Relaxed structures: Ba3Ga3Ge2SbO14

In Ba3Ga3Ge2SbO14, every Ga atom was replaced by Al, Sc or In. Each began in the structure of Ba3Ga3Ge2SbO14, and the atoms and the lattice relaxed within its symmetry.

Ba3Ga3Ge2SbO14 (P321), relaxed in r2SCAN:
{"group": "P321", "cell": {"a": 8.621, "c": 5.22}, "sites": [["Ba", "3e", 0, 0.4315, 0], ["Ga", "3f", 0, 0.7549, 0.5], ["Ge", "2d", "1/3", "2/3", 0.4854], ["O", "2d", "1/3", "2/3", 0.8137], ["O", "6g", 0.099, 0.2145, 0.7735], ["O", "6g", 0.1701, 0.7083, 0.3477], ["Sb", "1a", 0, 0, 0]]}

Ba3Al3Ge2SbO14 (P321), relaxed in PBEsol:
{"group": "P321", "cell": {"a": 8.521, "c": 5.143}, "sites": [["Al", "3f", 0, 0.7519, 0.5], ["Ba", "3e", 0, 0.4279, 0], ["Ge", "2d", "1/3", "2/3", 0.4884], ["O", "2d", "1/3", "2/3", 0.8233], ["O", "6g", 0.1033, 0.2161, 0.7666], ["O", "6g", 0.166, 0.7079, 0.3521], ["Sb", "1a", 0, 0, 0]]}

Ba3Sc3Ge2SbO14 (P321), relaxed in PBEsol:
{"group": "P321", "cell": {"a": 8.703, "c": 5.387}, "sites": [["Ba", "3e", 0, 0.4307, 0], ["Ge", "2d", "1/3", "2/3", 0.4688], ["O", "2d", "1/3", "2/3", 0.7911], ["O", "6g", 0.0648, 0.2029, 0.768], ["O", "6g", 0.1658, 0.7008, 0.3356], ["Sb", "1a", 0, 0, 0], ["Sc", "3f", 0, 0.7663, 0.5]]}

Ba3In3Ge2SbO14 (P321), relaxed in PBEsol:
{"group": "P321", "cell": {"a": 8.785, "c": 5.455}, "sites": [["Ba", "3e", 0, 0.4328, 0], ["Ge", "2d", "1/3", "2/3", 0.4638], ["In", "3f", 0, 0.7643, 0.5], ["O", "2d", "1/3", "2/3", 0.7814], ["O", "6g", 0.069, 0.2069, 0.7792], ["O", "6g", 0.1687, 0.6986, 0.3218], ["Sb", "1a", 0, 0, 0]]}

Ba3Al3Ge2SbO14 (P321), held on the lattice of Ba3Ga3Ge2SbO14, relaxed in r2SCAN:
{"group": "P321", "cell": {"a": 8.622, "c": 5.22}, "sites": [["Al", "3f", 0, 0.7496, 0.5], ["Ba", "3e", 0, 0.4255, 0], ["Ge", "2d", "1/3", "2/3", 0.4929], ["O", "2d", "1/3", "2/3", 0.8222], ["O", "6g", 0.1045, 0.8911, 0.7679], ["O", "6g", 0.1673, 0.7072, 0.3624], ["Sb", "1a", 0, 0, 0]]}

Ba3Al3Ge2SbO14 (P321), held on the lattice of Ba3Ga3Ge2SbO14, relaxed in PBEsol:
{"group": "P321", "cell": {"a": 8.583, "c": 5.218}, "sites": [["Al", "3f", 0, 0.7511, 0.5], ["Ba", "3e", 0, 0.4263, 0], ["Ge", "2d", "1/3", "2/3", 0.4904], ["O", "2d", "1/3", "2/3", 0.8214], ["O", "6g", 0.1056, 0.2152, 0.7672], ["O", "6g", 0.1661, 0.707, 0.356], ["Sb", "1a", 0, 0, 0]]}
